Relaxed structures: C2/c Li3TaO4(001) on I4/mcm RbN3(001)

1 cell of Li3TaO4(001) on 1 of RbN3(001), with [110] along [010]; the film is strained by +4.9% and +4.6% in the plane and −3.5% along its normal. The learned potential PET-MAD placed the film on the substrate, for up to three pairs of terminations. DFT then relaxed up to 6 Å on each side of the interface, with the rest of the substrate held and the rest of the film rigid, and the same atoms of each slab alone.

The interface (30 Li, 30 N, 40 O, 10 Rb and 10 Ta atoms), relaxed in r2SCAN+rVV10:
120
Lattice="6.255 0 0 0 6.255 0 0 0 51.2" pbc="T T F"
Rb 0.004 6.223 6.735
N 0.771 2.215 8.333
N 4.026 0.763 8.354
N 0.013 3.112 8.362
N 5.507 4.008 8.391
N 2.243 5.487 8.365
N 3.134 6.253 8.359
Rb 3.127 3.127 10.088
Rb 0.002 0.003 10.316
N 3.127 0 12.094
N 2.291 0.836 12.094
N 5.419 2.291 12.094
N 0 3.127 12.094
N 0.836 3.964 12.094
N 3.964 5.419 12.094
Rb 0 0 13.933
Rb 3.127 3.127 13.933
N 3.127 0 15.772
N 3.964 0.836 15.772
N 0.836 2.291 15.772
N 0 3.127 15.772
N 5.419 3.964 15.772
N 2.291 5.419 15.772
Rb 0 0 17.611
Rb 3.127 3.127 17.611
N 2.344 0.805 19.43
N 5.446 2.319 19.357
N 0.022 3.151 19.404
N 0.854 3.982 19.459
N 3.166 6.221 19.52
N 3.987 5.383 19.612
Rb 0.075 0.128 21.258
Rb 3.103 2.975 21.451
N 6.24 2.926 22.431
N 2.938 0.265 22.966
N 6.048 3.865 23.117
N 2.808 5.515 23.541
N 5.846 4.808 23.788
N 2.668 4.478 24.095
Rb 5.704 1.305 24.819
Li 5.891 4.844 25.941
O 1.045 3.253 26.275
O 3.952 5.762 26.264
Li 2.839 1.14 26.443
Ta 2.674 4.303 26.355
O 1.223 5.967 26.419
O 3.908 2.876 26.5
Li 5.689 2.855 27.21
Li 4.209 6.034 28.2
O 5.881 1.257 28.308
O 2.486 4.519 28.301
Ta 0.998 6.241 28.319
O 5.862 4.594 28.388
O 2.475 1.193 28.481
Li 3.709 2.689 28.483
Li 1.247 2.936 28.519
O 4.289 3.01 30.283
Li 2.591 4.547 30.301
Ta 5.526 4.454 30.343
O 0.904 5.844 30.276
Li 2.974 1.203 30.377
Li 5.673 1.379 30.39
O 0.879 3.02 30.402
O 4.266 5.877 30.424
Li 1.107 6.019 32.249
O 2.472 1.438 32.256
Ta 1.245 2.895 32.325
O 5.886 4.323 32.277
Li 3.824 6.034 32.329
O 5.852 1.472 32.381
Li 4.172 2.869 32.413
O 2.495 4.322 32.396
Li 5.744 4.445 34.235
O 4.256 6.163 34.245
Ta 5.731 1.114 34.316
O 0.895 2.738 34.262
Li 2.607 4.804 34.312
Li 2.624 1.267 34.386
O 4.294 2.751 34.368
O 0.886 6.096 34.38
O 5.598 1.466 36.247
Li 1.016 2.957 36.227
O 2.76 4.379 36.239
Ta 4.167 3.102 36.299
Li 1.045 5.673 36.303
O 2.741 1.477 36.354
O 5.643 4.305 36.37
Li 4.155 6.026 36.383
Li 5.72 1.35 38.203
O 4.039 2.742 38.235
O 1.141 6.155 38.218
Ta 2.392 1.326 38.29
Li 6.083 4.45 38.286
O 4.009 6.147 38.341
O 1.171 2.785 38.361
Li 2.547 4.453 38.368
O 2.759 1.205 40.218
Li 4.202 2.844 40.192
O 5.636 4.603 40.183
O 5.573 1.234 40.345
Li 0.659 2.95 40.255
O 2.741 4.617 40.321
Li 1.045 5.994 40.304
Ta 4.369 6.015 40.271
Li 2.707 1.243 42.193
Li 5.754 1.825 42.227
O 1.069 3.125 42.151
O 4.043 5.82 42.218
O 1.176 6.02 42.245
O 3.993 2.922 42.349
Ta 2.619 4.21 42.279
Li 5.713 4.492 42.37
Ta 0.961 0.051 44.089
O 5.972 1.47 44.149
O 2.422 4.566 44.147
Li 4.1 2.191 44.25
Li 0.767 3.226 44.309
Li 4.073 5.754 44.301
O 2.588 0.993 44.463
O 5.979 4.895 44.462

The strained slab of C2/c Li3TaO4(001) alone (30 Li, 40 O and 10 Ta atoms), relaxed in r2SCAN+rVV10:
80
Lattice="6.255 0 0 0 6.255 0 0 0 32" pbc="T T F"
O 1.042 3.214 6.849
O 3.896 5.586 6.843
Li 2.857 1 6.979
Li 5.777 2.034 7.039
Li 5.797 4.703 7.002
O 3.906 2.763 7.146
Ta 2.658 4.18 7.214
O 1.21 5.888 7.156
O 5.889 1.299 8.947
Li 4.157 5.973 8.939
Ta 1.005 0.011 9.022
O 2.562 1.085 9.144
Li 4.117 2.397 9.068
Li 0.911 2.986 9.106
O 2.458 4.448 9.056
O 5.843 4.652 9.088
Li 2.963 1.258 11.05
O 4.303 2.99 10.959
Li 2.577 4.457 10.995
Ta 5.51 4.458 11.037
O 0.883 5.863 10.973
Li 5.683 1.369 11.121
O 0.866 3.018 11.086
O 4.248 5.872 11.116
O 2.456 1.437 12.946
Li 1.091 6.017 12.939
Ta 1.229 2.894 13.015
O 5.87 4.321 12.967
Li 3.808 6.032 13.018
O 5.836 1.471 13.071
Li 4.156 2.868 13.103
O 2.479 4.321 13.086
Li 5.728 4.444 14.925
O 4.24 6.162 14.935
Ta 5.715 1.112 15.006
O 0.879 2.737 14.952
Li 2.591 4.803 15.002
Li 2.608 1.266 15.076
O 4.278 2.75 15.058
O 0.87 6.095 15.07
O 5.582 1.464 16.937
Li 1 2.956 16.916
O 2.744 4.378 16.928
O 2.725 1.476 17.044
Ta 4.151 3.101 16.989
Li 1.029 5.671 16.993
O 5.627 4.304 17.06
Li 4.139 6.025 17.073
Li 5.704 1.349 18.893
O 4.023 2.741 18.925
O 1.125 6.153 18.908
Ta 2.376 1.325 18.98
Li 6.067 4.448 18.976
O 3.993 6.145 19.031
O 1.155 2.784 19.05
Li 2.531 4.452 19.058
O 2.743 1.203 20.908
Li 4.186 2.843 20.881
Li 0.643 2.949 20.945
O 5.62 4.602 20.873
O 5.557 1.232 21.035
O 2.725 4.616 21.011
Li 1.029 5.992 20.994
Ta 4.353 6.013 20.961
O 1.053 3.124 22.841
Li 2.691 1.242 22.883
Li 5.738 1.824 22.917
O 4.027 5.819 22.908
O 1.16 6.018 22.935
O 3.977 2.921 23.039
Ta 2.603 4.209 22.968
Li 5.697 4.49 23.06
Ta 0.945 0.05 24.779
O 5.956 1.469 24.839
O 2.406 4.565 24.837
Li 4.084 2.19 24.94
Li 0.751 3.224 24.999
Li 4.057 5.753 24.991
O 2.572 0.992 25.153
O 5.963 4.893 25.152

The interface (30 Li, 30 N, 40 O, 10 Rb and 10 Ta atoms), relaxed in r2SCAN+rVV10:
120
Lattice="6.255 0 0 0 6.255 0 0 0 51.2" pbc="T T F"
N 2.306 0.82 6.537
N 3.976 5.418 6.541
N 3.142 6.248 6.535
Rb 0.009 -0.001 8.069
Rb 3.133 3.125 8.065
N 3.957 0.828 9.901
N 2.3 5.416 9.904
N 3.128 6.25 9.898
N 0.837 2.294 9.959
N 0.006 3.126 9.971
N 5.429 3.956 9.973
Rb 0 0 11.819
Rb 3.127 3.127 11.819
N 3.127 0 13.659
N 2.291 0.836 13.659
N 5.419 2.291 13.659
N 0 3.127 13.659
N 0.836 3.964 13.659
N 3.964 5.419 13.659
Rb 0 0 15.498
Rb 3.127 3.127 15.498
N 3.127 0 17.337
N 3.964 0.836 17.337
N 0.836 2.291 17.337
N 0 3.127 17.337
N 5.419 3.964 17.337
N 2.291 5.419 17.337
Rb 6.253 0.002 19.19
Rb 3.125 3.128 19.204
N 5.419 2.305 21.039
N 0 3.133 21.035
N 0.836 3.961 21.039
N 3.116 0.003 21.059
N 2.292 0.843 21.068
N 3.94 5.419 21.054
Rb 6.225 0.007 22.872
Rb 3.149 3.131 22.982
N 3.919 0.74 24.21
N 3.06 6.209 24.206
N 2.189 5.418 24.261
O 2.94 3.468 26.299
O 0.045 5.877 26.287
Li 4.774 0.854 26.498
Li 1.905 1.808 26.602
O 0.222 3.181 26.591
Li 4.809 4.426 26.579
Ta 1.683 4.904 26.612
O 2.925 0.046 26.78
O 4.918 1.56 28.43
Li 3.178 3.139 28.435
Ta 0.039 2.852 28.487
O 1.441 4.601 28.481
Li 3.159 0.441 28.598
O 1.584 1.759 28.623
O 4.863 4.45 28.564
Li 6.212 6.123 28.571
O 6.162 3.231 30.447
Li 1.604 4.656 30.44
O 3.327 6.1 30.444
Li 1.978 1.6 30.531
Ta 4.542 4.638 30.517
Li 4.726 1.487 30.589
O 3.276 3.226 30.59
O 6.154 6.077 30.562
O 1.487 1.405 32.424
Li 0.122 3.079 32.417
O 4.901 4.775 32.445
O 4.867 1.371 32.549
Li 2.839 3.064 32.496
Ta 0.261 6.203 32.493
O 1.51 4.776 32.564
Li 3.187 6.229 32.581
O 6.165 0.105 34.43
O 3.271 2.935 34.413
Li 4.759 4.653 34.403
O 3.31 0.092 34.536
Ta 4.747 1.73 34.484
O 6.156 3.002 34.548
Li 1.622 4.294 34.48
Li 1.64 1.576 34.554
O 4.613 1.377 36.415
O 1.775 4.719 36.406
Li 0.031 6.141 36.395
O 1.756 1.366 36.522
Li 0.06 3.426 36.471
O 4.658 4.793 36.538
Ta 3.182 5.996 36.467
Li 3.17 3.072 36.551
O 3.054 0.101 38.403
Li 4.735 1.493 38.371
O 0.156 2.944 38.386
O 0.186 0.058 38.528
Ta 1.407 1.517 38.458
O 3.024 2.952 38.509
Li 1.562 4.645 38.536
Li 5.098 4.649 38.454
O 1.774 1.639 40.386
Ta 3.385 3.083 40.439
O 4.651 4.495 40.351
Li 5.929 6.148 40.423
Li 3.217 6.254 40.359
O 4.588 1.609 40.513
Li 0.061 3.104 40.472
O 1.757 4.481 40.489
O 0.085 5.973 42.319
Li 4.769 1.018 42.395
Li 1.722 1.6 42.361
O 0.191 3.079 42.413
O 3.058 3.278 42.386
Ta 1.634 4.888 42.446
Li 4.728 4.607 42.538
O 3.008 6.176 42.517
O 4.987 1.373 44.317
Ta 6.231 2.792 44.257
O 1.437 4.532 44.315
Li 3.115 0.652 44.418
Li 3.088 3.344 44.469
Li 6.037 5.872 44.477
O 1.603 1.85 44.631
O 4.995 4.204 44.63

The interface (30 Li, 30 N, 40 O, 10 Rb and 10 Ta atoms), relaxed in r2SCAN+rVV10:
120
Lattice="6.255 0 0 0 6.255 0 0 0 51.2" pbc="T T F"
N 2.306 0.82 6.571
N 3.976 5.418 6.575
N 3.142 6.248 6.57
Rb 0.009 -0.001 8.103
Rb 3.133 3.125 8.1
N 3.957 0.828 9.935
N 2.3 5.416 9.938
N 3.128 6.25 9.932
N 0.837 2.294 9.993
N 0.006 3.126 10.006
N 5.429 3.956 10.008
Rb 0 0 11.854
Rb 3.127 3.127 11.854
N 3.127 0 13.693
N 2.291 0.836 13.693
N 5.419 2.291 13.693
N 0 3.127 13.693
N 0.836 3.964 13.693
N 3.964 5.419 13.693
Rb 0 0 15.532
Rb 3.127 3.127 15.532
N 3.127 0 17.372
N 3.964 0.836 17.372
N 0.836 2.291 17.372
N 0 3.127 17.372
N 5.419 3.964 17.372
N 2.291 5.419 17.372
Rb 3.135 3.129 19.235
Rb 0.005 6.251 19.216
N 2.328 0.839 21.067
N 5.417 2.277 21.074
N 6.253 3.103 21.06
N 0.836 3.93 21.052
N 3.974 5.413 21.093
N 3.151 6.254 21.079
Rb 0.077 6.198 22.873
Rb 3.075 3.17 23.026
N 3.307 0.151 24.214
N 2.427 5.624 24.217
N 4.173 0.929 24.271
O 3.096 3.568 26.228
O 0.268 6.026 26.238
Li 5.035 1.082 26.411
O 0.379 3.316 26.549
Li 4.932 4.652 26.504
Li 2.098 1.883 26.639
Ta 1.882 5.021 26.577
O 3.186 0.099 26.776
O 5.088 1.692 28.392
Ta 0.036 3.143 28.434
Li 3.368 3.304 28.434
O 1.626 4.711 28.446
Li 3.806 0.133 28.549
O 1.708 1.861 28.538
O 5.018 4.582 28.55
Li 0.177 0.004 28.58
O 3.272 0.257 30.41
O 0.394 3.08 30.408
Li 1.83 4.798 30.41
O 0.404 0.248 30.528
Ta 2.024 1.692 30.481
Li 4.588 4.741 30.474
Li 4.965 1.652 30.562
O 3.256 3.137 30.554
O 1.674 1.529 32.411
Li 0.268 3.236 32.384
O 5.035 4.954 32.394
Li 3.403 0.057 32.535
O 5.073 1.541 32.517
Li 3.386 3.595 32.461
O 1.665 4.886 32.529
Ta 0.255 6.159 32.465
O 0.122 0.256 34.396
Li 1.795 1.748 34.375
Ta 4.946 1.893 34.448
O 3.539 3.17 34.387
O 3.52 0.268 34.503
O 0.167 3.096 34.519
Li 1.824 4.463 34.452
Li 4.934 4.817 34.532
Li 0.243 0.14 36.352
Ta 3.171 0.117 36.439
O 4.818 1.533 36.383
Li 0.607 3.24 36.435
O 1.92 4.945 36.367
O 1.949 1.576 36.509
Li 3.326 3.244 36.517
O 4.788 4.937 36.49
Li 5.016 1.684 38.344
Li 1.478 1.699 38.424
O 0.126 3.358 38.351
Ta 5.154 4.816 38.42
O 3.54 6.243 38.372
O 3.506 3.393 38.477
Li 1.826 4.79 38.508
O 0.149 6.243 38.491
Li 3.436 0.118 40.324
O 1.922 1.8 40.321
Li 0.317 0.482 40.419
Ta 3.364 3.036 40.406
Li 0.267 3.205 40.444
O 4.802 4.668 40.351
O 4.8 1.784 40.477
O 1.971 4.651 40.465
O 0.484 0.03 42.324
Li 5.096 4.947 42.273
Li 4.877 1.334 42.389
O 3.201 3.338 42.351
O 0.295 3.408 42.384
Ta 1.933 5.03 42.434
Li 1.777 1.67 42.493
O 3.373 6.242 42.489
Ta 0.025 3.177 44.232
O 4.926 1.857 44.287
O 1.734 4.661 44.293
Li 3.133 2.991 44.357
Li 4.022 6.243 44.435
Li 0.438 0.11 44.476
O 1.457 1.961 44.59
O 5.287 4.772 44.62

The strained slab of C2/c Li3TaO4(001) alone (30 Li, 40 O and 10 Ta atoms), relaxed in r2SCAN+rVV10:
80
Lattice="6.255 0 0 0 6.255 0 0 0 32" pbc="T T F"
O 0.69 6.103 6.823
O 3.083 3.271 6.884
Li 1.582 1.735 7.021
Li 4.26 1.732 7.033
Li 5.275 5.073 6.995
O 0.403 3.417 7.163
Ta 2.093 4.885 7.224
O 3.51 6.135 7.158
O 4.981 1.842 8.953
Ta 0.023 3.202 9.026
Li 3.355 3.165 9.019
Li 0.352 0.072 9.091
Li 3.931 0.094 9.073
O 1.636 1.791 9.095
O 1.811 4.687 9.067
O 5.151 4.726 9.153
O 3.301 0.256 10.964
Ta 2.025 1.666 11.034
O 0.424 3.099 10.978
Li 1.875 4.745 11.01
Li 4.602 4.813 11.035
O 0.411 0.25 11.091
Li 4.937 1.675 11.133
O 3.263 3.114 11.107
Li 0.281 3.23 12.942
O 1.687 1.523 12.969
Li 3.399 3.589 13.019
O 5.048 4.947 12.953
Ta 0.268 6.153 13.024
Li 3.416 0.051 13.093
O 5.086 1.535 13.076
O 1.678 4.88 13.087
Li 1.808 1.742 14.934
O 3.552 3.164 14.946
O 0.135 0.25 14.955
Ta 4.959 1.887 15.006
Li 1.837 4.457 15.01
O 3.533 0.262 15.062
O 0.18 3.09 15.077
Li 4.947 4.811 15.091
Li 0.256 0.134 16.911
O 4.831 1.527 16.942
O 1.933 4.939 16.925
Ta 3.183 0.111 16.997
Li 0.62 3.234 16.994
O 4.801 4.931 17.048
O 1.962 1.57 17.068
Li 3.339 3.238 17.075
Li 5.029 1.678 18.903
O 0.139 3.352 18.91
O 3.553 6.237 18.93
Li 1.491 1.693 18.982
O 3.519 3.387 19.035
Ta 5.167 4.81 18.979
O 0.162 6.237 19.049
Li 1.839 4.784 19.066
Li 3.449 0.112 20.883
O 1.935 1.794 20.88
O 4.815 4.662 20.909
Li 0.33 0.476 20.978
O 4.813 1.778 21.035
Ta 3.377 3.03 20.964
Li 0.28 3.2 21.003
O 1.984 4.645 21.023
Li 5.109 4.941 22.831
O 0.497 0.024 22.882
Li 4.89 1.328 22.947
O 3.214 3.332 22.909
O 0.308 3.402 22.943
Ta 1.946 5.024 22.993
O 3.386 6.236 23.047
Li 1.79 1.664 23.051
O 4.939 1.851 24.846
Ta 0.038 3.171 24.791
Li 3.146 2.985 24.915
O 1.747 4.655 24.852
Li 0.451 0.104 25.035
Li 4.035 6.237 24.993
O 1.47 1.955 25.148
O 5.3 4.766 25.178
